Relaxed crystal structures

CdSb2S3Br2 (P-3m1), relaxed in r2SCAN+rVV10:
{"group": "P-3m1", "cell": {"a": 3.914, "c": 15.773}, "sites": [["S", "1a", 0, 0, 0], ["Sb", "2d", "1/3", "2/3", 0.1143], ["S", "2d", "2/3", "1/3", 0.2039], ["Br", "2d", "1/3", "2/3", 0.3986], ["Cd", "1b", 0, 0, 0.5]]}

PbMgSb2I4 (P3m1), relaxed in r2SCAN+rVV10:
{"group": "P3m1", "cell": {"a": 4.239, "c": 19.177}, "sites": [["Sb", "1b", "1/3", "2/3", 0.958], ["Sb", "1c", "2/3", "1/3", 0.0394], ["I", "1a", 0, 0, 0.2126], ["Pb", "1b", "1/3", "2/3", 0.32], ["I", "1c", "2/3", "1/3", 0.4271], ["I", "1b", "1/3", "2/3", 0.608], ["Mg", "1c", "2/3", "1/3", 0.6936], ["I", "1a", 0, 0, 0.7791]]}

CaPbSb2I4 (P3m1), relaxed in r2SCAN+rVV10:
{"group": "P3m1", "cell": {"a": 4.35, "c": 19.152}, "sites": [["Sb", "1b", "1/3", "2/3", 0.9607], ["Sb", "1c", "2/3", "1/3", 0.0402], ["I", "1a", 0, 0, 0.2074], ["Pb", "1b", "1/3", "2/3", 0.3119], ["I", "1c", "2/3", "1/3", 0.416], ["I", "1b", "1/3", "2/3", 0.5957], ["Ca", "1c", "2/3", "1/3", 0.6911], ["I", "1a", 0, 0, 0.7866]]}

CaPbSb2Br4 (P3m1), relaxed in r2SCAN+rVV10:
{"group": "P3m1", "cell": {"a": 4.216, "c": 17.787}, "sites": [["Sb", "1b", "1/3", "2/3", 0.9554], ["Sb", "1c", "2/3", "1/3", 0.0436], ["Br", "1a", 0, 0, 0.2212], ["Pb", "1b", "1/3", "2/3", 0.3217], ["Br", "1c", "2/3", "1/3", 0.4219], ["Br", "1b", "1/3", "2/3", 0.595], ["Ca", "1c", "2/3", "1/3", 0.6827], ["Br", "1a", 0, 0, 0.7707]]}

CaPbSb2Br4 (P21/m), relaxed in r2SCAN+rVV10:
{"group": "P2_1/m", "cell": {"a": 7.364, "b": 4.218, "c": 17.638, "beta": 90.26}, "sites": [["Sb", "2e", 0.4163, 0.25, 0.0441], ["Sb", "2e", 0.9172, 0.75, 0.0444], ["Br", "2e", 0.737, 0.25, 0.2276], ["Br", "2e", 0.2631, 0.75, 0.2243], ["Pb", "2e", 0.0823, 0.25, 0.3204], ["Ca", "2e", 0.5827, 0.75, 0.3192], ["Br", "2e", 0.4297, 0.25, 0.4109], ["Br", "2e", 0.8999, 0.75, 0.4156]]}

CaSnSb2Br4 (P21/m), relaxed in r2SCAN+rVV10:
{"group": "P2_1/m", "cell": {"a": 7.318, "b": 4.19, "c": 17.642, "beta": 90.23}, "sites": [["Sb", "2e", 0.4166, 0.25, 0.0445], ["Sb", "2e", 0.9169, 0.75, 0.0446], ["Br", "2e", 0.7403, 0.25, 0.2287], ["Br", "2e", 0.2594, 0.75, 0.2259], ["Sn", "2e", 0.0821, 0.25, 0.3204], ["Ca", "2e", 0.5823, 0.75, 0.32], ["Br", "2e", 0.4241, 0.25, 0.4112], ["Br", "2e", 0.9046, 0.75, 0.4144]]}
